Relaxed structures from a DFT study of Sb on Ga's site at the I2 stacking fault on (0001) in GaN (P63mc)

They can include metastable forms and reference structures, such as a clean host or a free molecule. Learned potentials proposed many of the starting structures, and made any amorphous part.

A guest at one site (Ga119N120Sb), relaxed in r2SCAN:
240
Lattice="9.551 -5.5143 0 0 11.0286 0 -1.5918 -0.9191 25.9299" pbc="T T T"
Ga 7.947 -2.764 0.011
Ga 6.394 -0.021 -0.001
Ga 1.604 2.75 0.011
Ga 3.157 5.493 -0.001
Sb 0 10.83 0.059
N 4.779 -2.749 1.948
N 3.187 0.007 1.945
N 4.772 2.765 1.948
N 7.953 2.785 1.944
N 6.365 5.522 1.945
N 1.598 8.299 1.944
N 7.96 -2.737 1.962
N 6.371 0.013 1.953
N 1.591 2.777 1.962
N 0 5.536 1.95
N 3.181 5.527 1.953
N 0 0.078 2.279
Ga 6.369 -3.668 2.599
Ga 4.782 -0.911 2.595
Ga 7.958 -0.896 2.6
Ga 3.182 1.847 2.599
Ga 6.366 1.852 2.593
Ga 1.593 4.618 2.6
Ga 4.77 4.603 2.595
Ga 0 7.38 2.586
Ga 3.185 7.366 2.593
Ga 1.617 -0.908 2.664
Ga 0 1.922 2.691
Ga 7.934 4.606 2.664
N 4.779 -0.906 4.547
N 6.366 1.851 4.546
N 4.773 4.608 4.547
N 0 7.371 4.543
N 3.185 7.365 4.546
N 6.369 -3.663 4.553
N 1.615 -0.916 4.6
N 7.958 -0.899 4.551
N 0 1.899 4.628
N 3.182 1.851 4.553
N 1.594 4.616 4.551
N 7.937 4.598 4.6
Ga 4.775 -2.743 5.19
Ga 7.946 -2.727 5.22
Ga 0 0.024 5.176
Ga 3.197 0.016 5.21
Ga 6.367 0.016 5.19
Ga 1.605 2.787 5.22
Ga 4.777 2.771 5.19
Ga 7.957 2.76 5.206
Ga 0 5.532 5.189
Ga 3.185 5.531 5.19
Ga 6.355 5.531 5.21
Ga 1.595 8.275 5.206
N 4.774 -2.745 7.141
N 0 0.013 7.14
N 6.367 0.012 7.141
N 4.778 2.769 7.141
N 0 5.525 7.141
N 3.185 5.526 7.141
N 7.95 -2.741 7.163
N 3.19 0.015 7.155
N 1.601 2.774 7.163
N 7.96 2.762 7.152
N 6.362 5.529 7.155
N 1.591 8.277 7.152
Ga 6.362 -3.664 7.792
Ga 1.59 -0.907 7.778
Ga 4.778 -0.909 7.786
Ga 7.958 -0.903 7.788
Ga 0 1.849 7.779
Ga 6.366 1.848 7.785
Ga 3.19 1.851 7.792
Ga 1.593 4.612 7.788
Ga 4.773 4.605 7.786
Ga 7.961 4.607 7.778
Ga 0 7.36 7.789
Ga 3.185 7.362 7.785
N 6.366 -3.669 9.739
N 1.592 -0.912 9.73
N 4.777 -0.913 9.735
N 7.96 -0.909 9.736
N 0 1.846 9.731
N 3.186 1.845 9.739
N 6.366 1.845 9.734
N 1.592 4.605 9.737
N 4.774 4.601 9.735
N 7.959 4.602 9.73
N 0 7.359 9.737
N 3.185 7.359 9.734
Ga 4.775 -2.751 10.373
Ga 7.96 -2.75 10.368
Ga 0 0.007 10.366
Ga 3.184 0.005 10.368
Ga 6.367 0.007 10.372
Ga 1.592 2.764 10.368
Ga 4.776 2.764 10.373
Ga 7.959 2.765 10.368
Ga 0 5.522 10.373
Ga 3.184 5.522 10.372
Ga 6.368 5.519 10.369
Ga 1.592 8.279 10.368
N 4.775 -2.755 12.323
N 7.96 -2.755 12.32
N 0 0.002 12.318
N 3.184 0.002 12.32
N 6.368 0.002 12.322
N 1.592 2.76 12.32
N 4.776 2.76 12.323
N 7.959 2.759 12.321
N 0 5.516 12.323
N 3.184 5.517 12.322
N 6.368 5.516 12.32
N 1.592 8.274 12.32
Ga 7.96 -4.594 12.957
Ga 3.183 -1.836 12.959
Ga 6.368 -1.837 12.958
Ga 1.591 0.921 12.957
Ga 4.775 0.92 12.958
Ga 7.959 0.921 12.96
Ga 0 3.677 12.958
Ga 3.184 3.678 12.959
Ga 6.368 3.678 12.96
Ga 1.592 6.436 12.958
Ga 4.777 6.435 12.959
Ga 0 9.193 12.958
N 7.959 -4.599 14.909
N 3.184 -1.84 14.909
N 6.368 -1.842 14.909
N 1.591 0.916 14.909
N 4.776 0.916 14.909
N 7.959 0.916 14.911
N 0 3.673 14.908
N 3.184 3.674 14.909
N 6.368 3.674 14.911
N 1.592 6.43 14.909
N 4.777 6.43 14.91
N 0 9.188 14.91
Ga 6.369 -3.679 15.55
Ga 1.592 -0.922 15.55
Ga 4.777 -0.923 15.548
Ga 7.959 -0.924 15.548
Ga -0.001 1.835 15.549
Ga 3.184 1.835 15.546
Ga 6.367 1.835 15.549
Ga 1.591 4.591 15.548
Ga 0.001 7.35 15.549
Ga 3.184 7.349 15.546
Ga 4.775 4.592 15.55
Ga 7.96 4.592 15.551
N 6.37 -3.683 17.499
N 1.593 -0.925 17.5
N 4.778 -0.928 17.496
N 7.959 -0.93 17.497
N -0.002 1.831 17.499
N 3.184 1.83 17.493
N 6.366 1.83 17.498
N 1.589 4.586 17.496
N 4.774 4.589 17.5
N 7.959 4.588 17.501
N 0.002 7.345 17.498
N 3.184 7.345 17.493
Ga 7.959 -4.603 18.14
Ga 3.187 -1.848 18.131
Ga 6.369 -1.846 18.139
Ga 1.592 0.916 18.132
Ga 4.772 0.909 18.132
Ga 7.959 0.908 18.128
Ga -0.001 3.668 18.139
Ga 3.18 3.667 18.131
Ga 6.367 3.668 18.135
Ga 1.595 6.423 18.132
Ga 4.776 6.43 18.132
Ga 0.001 9.182 18.135
N 7.959 -4.609 20.094
N 3.192 -1.853 20.078
N 6.37 -1.852 20.09
N 1.592 0.918 20.079
N 4.769 0.902 20.08
N 7.959 0.899 20.073
N -0.002 3.663 20.09
N 3.176 3.661 20.078
N 6.363 3.663 20.088
N 1.599 6.416 20.08
N 4.775 6.432 20.079
N 0.005 9.177 20.088
Ga 6.366 -3.689 20.729
Ga 1.608 -0.921 20.701
Ga 4.778 -0.933 20.729
Ga 7.959 -0.933 20.73
Ga 0.001 1.826 20.729
Ga 3.185 1.828 20.727
Ga 6.366 1.813 20.705
Ga 1.59 4.581 20.729
Ga 4.76 4.593 20.7
Ga 7.959 4.578 20.722
Ga 0.002 7.327 20.705
Ga 3.182 7.342 20.727
N 1.627 -0.911 22.638
N 6.365 1.798 22.646
N 4.741 4.603 22.637
N 0.003 7.313 22.647
N 6.369 -3.696 22.687
N 4.784 -0.938 22.679
N 7.959 -0.936 22.683
N -0.002 1.818 22.687
N 3.188 1.828 22.681
N 1.583 4.576 22.679
N 7.959 4.559 22.685
N 3.179 7.342 22.681
Ga 6.31 3.643 23.231
Ga 0.057 9.157 23.231
Ga 7.959 -4.624 23.304
Ga 6.372 -1.855 23.327
Ga 3.192 -1.85 23.322
Ga 1.598 0.907 23.321
Ga 4.776 0.899 23.322
Ga 7.959 0.908 23.312
Ga -0.005 3.66 23.327
Ga 3.176 3.664 23.322
Ga 1.592 6.414 23.322
Ga 4.77 6.421 23.32
N 0.257 -1.93 25.128
N 6.11 3.584 25.127
N 7.959 -4.621 25.281
N 3.244 -1.858 25.276
N 6.388 -1.858 25.282
N 1.593 0.909 25.28
N 4.76 0.879 25.277
N 7.959 0.925 25.272
N -0.02 3.657 25.282
N 3.124 3.656 25.276
N 1.607 6.393 25.277
N 4.774 6.423 25.28
Ga 1.678 -0.925 25.915
Ga 3.185 1.829 25.92
Ga 6.333 1.815 25.909
Ga -1.592 4.596 25.925
Ga 4.69 4.589 25.915
Ga 0.034 7.33 25.909
Ga 3.183 7.343 25.92
